Relaxed structures: Cmcm Pd3S(001) on F-43m GaP(110)

2 cells of Pd3S(001) on 2 of GaP(110), with [010] along [001]; the film is strained by +4.3% and +1.4% in the plane and −6.1% along its normal. The learned potential PET-MAD placed the film on the substrate, for up to three pairs of terminations. DFT then relaxed up to 6 Å on each side of the interface, with the rest of the substrate held and the rest of the film rigid, and the same atoms of each slab alone.

The interface (20 Ga, 20 P, 24 Pd and 8 S atoms), relaxed in r2SCAN+rVV10:
72
Lattice="0 5.4344 0 -7.6854 0 0 0 0 43.2" pbc="T T F"
P -3.849 1.202 6.888
P -0.006 1.202 6.888
Ga -5.77 2.338 7.488
Ga -1.927 2.338 7.488
Ga -3.843 0.001 8.937
Ga -0.001 0.001 8.937
P -5.766 4.078 9.023
P -1.924 4.078 9.023
P -3.843 1.336 10.915
P -0.001 1.336 10.915
Ga -5.763 2.704 10.952
Ga -1.92 2.704 10.952
Ga -3.843 0 12.851
Ga 0 0 12.851
P -5.764 4.076 12.851
P -1.921 4.076 12.851
P -3.843 1.359 14.772
P 0 1.359 14.772
Ga -5.764 2.717 14.772
Ga -1.921 2.717 14.772
Ga -3.843 0 16.693
Ga 0 0 16.693
P -5.764 4.076 16.693
P -1.921 4.076 16.693
P -3.843 1.359 18.615
P 0 1.359 18.615
Ga -5.764 2.717 18.615
Ga -1.921 2.717 18.615
P -1.918 4.089 20.528
Ga -7.67 5.432 20.519
Ga -3.855 5.424 20.532
P -5.763 4.051 20.57
P -0.006 1.407 22.424
P -3.818 1.32 22.462
Ga -5.693 2.7 22.538
Ga -1.953 2.735 22.453
Ga -7.67 5.171 23.982
P -5.676 4.101 24.448
Ga -3.739 0.151 24.535
P -2.077 3.866 24.514
Pd -2.904 2.16 25.996
Pd -0.584 4.576 26.214
Pd -5.837 3.067 26.579
Pd -5.011 0.356 26.914
S -7.266 1.181 26.948
S -3.752 3.892 27.314
Pd -2.359 0.114 27.958
Pd -1.027 2.618 28.03
Pd -7.246 5.069 28.696
Pd -3.906 2.284 28.843
S -7.481 3.22 30.145
S -3.623 0.449 30.247
Pd -2.099 4.021 30.328
Pd -1.327 1.313 30.425
Pd -6.038 1.426 30.427
Pd -5.19 4.157 30.43
Pd -3.668 2.17 31.785
Pd -7.511 4.887 31.785
Pd -2.156 0.25 33.249
S -7.511 1.213 33.246
Pd -5.999 2.967 33.249
S -3.668 3.93 33.246
Pd -5.183 0.249 33.253
Pd -1.34 2.966 33.253
Pd -3.666 2.213 34.755
Pd -7.509 4.93 34.755
Pd -6.03 1.559 35.974
Pd -1.296 1.562 35.977
Pd -5.138 4.28 35.977
Pd -2.188 4.276 35.974
S -3.66 0.573 36.36
S -7.503 3.29 36.36

The strained slab of Cmcm Pd3S(001) alone (24 Pd and 8 S atoms), relaxed in r2SCAN+rVV10:
32
Lattice="0 5.4344 0 -7.6854 0 0 0 0 24" pbc="T T F"
Pd -2.705 1.82 6.902
Pd -0.73 4.518 6.902
S -7.273 0.957 7.566
S -3.853 3.681 7.573
Pd -5.088 0.27 7.833
Pd -6.037 2.985 7.833
Pd -0.906 2.408 8.767
Pd -2.528 5.136 8.76
Pd -3.759 2.241 9.414
Pd -7.371 4.957 9.413
S -3.632 0.377 10.885
S -7.5 3.094 10.886
Pd -5.969 1.325 10.999
Pd -5.164 4.043 11
Pd -1.357 1.159 11.131
Pd -2.091 3.877 11.125
Pd -3.645 2.062 12.476
Pd -7.488 4.779 12.476
Pd -5.16 0.141 13.944
Pd -2.133 0.142 13.941
S -7.487 1.105 13.938
Pd -5.975 2.859 13.941
Pd -1.317 2.858 13.944
S -3.645 3.822 13.938
Pd -3.643 2.105 15.447
Pd -7.486 4.822 15.447
Pd -6.007 1.451 16.666
Pd -1.272 1.455 16.668
Pd -5.115 4.172 16.668
Pd -2.164 4.168 16.666
S -3.636 0.465 17.052
S -7.479 3.182 17.052

The interface (20 Ga, 20 P, 24 Pd and 8 S atoms), relaxed in r2SCAN+rVV10:
72
Lattice="0 5.4344 0 -7.6854 0 0 0 0 43.2" pbc="T T F"
P -3.849 1.202 6.723
P -0.006 1.202 6.723
Ga -5.77 2.338 7.324
Ga -1.927 2.338 7.324
Ga -3.843 0.001 8.773
Ga -0.001 0.001 8.773
P -5.766 4.078 8.859
P -1.924 4.078 8.859
P -3.843 1.336 10.75
P -0.001 1.336 10.75
Ga -5.763 2.704 10.787
Ga -1.92 2.704 10.787
Ga -3.843 0 12.686
Ga 0 0 12.686
P -5.764 4.076 12.686
P -1.921 4.076 12.686
P -3.843 1.359 14.607
P 0 1.359 14.607
Ga -5.764 2.717 14.607
Ga -1.921 2.717 14.607
Ga -3.843 0 16.529
Ga 0 0 16.529
P -5.764 4.076 16.529
P -1.921 4.076 16.529
P -3.843 1.359 18.45
P 0 1.359 18.45
Ga -5.764 2.717 18.45
Ga -1.921 2.717 18.45
Ga -3.843 0.006 20.379
P -5.758 4.08 20.376
P -1.927 4.081 20.376
Ga 0 5.426 20.354
P -0.001 1.393 22.231
P -3.843 1.373 22.304
Ga -5.755 2.713 22.301
Ga -1.931 2.714 22.301
Ga -0.002 5.403 24.055
P -5.799 4.072 24.221
P -1.888 4.069 24.224
Ga -3.842 5.411 24.169
S -0.002 1.15 26.058
Pd -5.828 2.712 26.119
Pd -1.862 2.713 26.126
Pd -5.271 0.042 26.351
Pd -2.413 0.039 26.354
S -3.849 3.664 26.843
Pd -7.678 4.7 27.591
Pd -3.844 1.766 27.994
S -7.667 2.978 29.157
Pd -6.227 1.089 29.269
Pd -1.449 1.067 29.258
Pd -5.407 3.818 29.286
Pd -2.24 3.78 29.285
S -3.798 0.073 29.5
Pd -3.834 1.919 30.793
Pd -7.676 4.636 30.793
Pd -6.157 2.707 32.239
Pd -1.515 2.706 32.242
Pd -5.358 5.423 32.242
Pd -2.314 5.424 32.239
S -7.678 0.957 32.27
S -3.836 3.674 32.27
Pd -3.834 1.913 33.736
Pd -7.677 4.63 33.736
Pd -6.153 1.205 35.153
Pd -1.51 1.213 35.15
Pd -5.353 3.93 35.15
Pd -2.31 3.922 35.153
S -3.823 0.201 35.355
S -7.665 2.918 35.355
Pd -3.836 2.108 36.523
Pd -7.679 4.826 36.523

The strained slab of Cmcm Pd3S(001) alone (24 Pd and 8 S atoms), relaxed in r2SCAN+rVV10:
32
Lattice="0 5.4344 0 -7.6854 0 0 0 0 24" pbc="T T F"
S -0.005 0.766 6.784
S -3.849 3.484 6.784
Pd -6.213 2.486 7.221
Pd -1.486 2.484 7.223
Pd -5.329 5.203 7.221
Pd -2.37 5.202 7.222
Pd -3.85 1.869 8.43
Pd -0.007 4.586 8.431
Pd -6.179 1.096 9.903
Pd -1.522 1.095 9.904
Pd -5.364 3.812 9.904
Pd -2.336 3.812 9.903
S -3.851 0.183 9.974
S -0.008 2.9 9.974
Pd -3.85 1.955 11.427
Pd -0.008 4.672 11.427
Pd -5.375 0.025 12.876
Pd -2.331 0.025 12.873
S -0.01 0.993 12.904
Pd -6.173 2.742 12.873
Pd -1.532 2.742 12.876
S -3.852 3.71 12.904
Pd -3.851 1.948 14.37
Pd -0.008 4.665 14.37
Pd -6.17 1.24 15.787
Pd -1.527 1.249 15.784
Pd -5.37 3.966 15.784
Pd -2.327 3.958 15.787
S -3.839 0.236 15.989
S -7.682 2.953 15.989
Pd -3.853 2.144 17.157
Pd -0.01 4.861 17.157
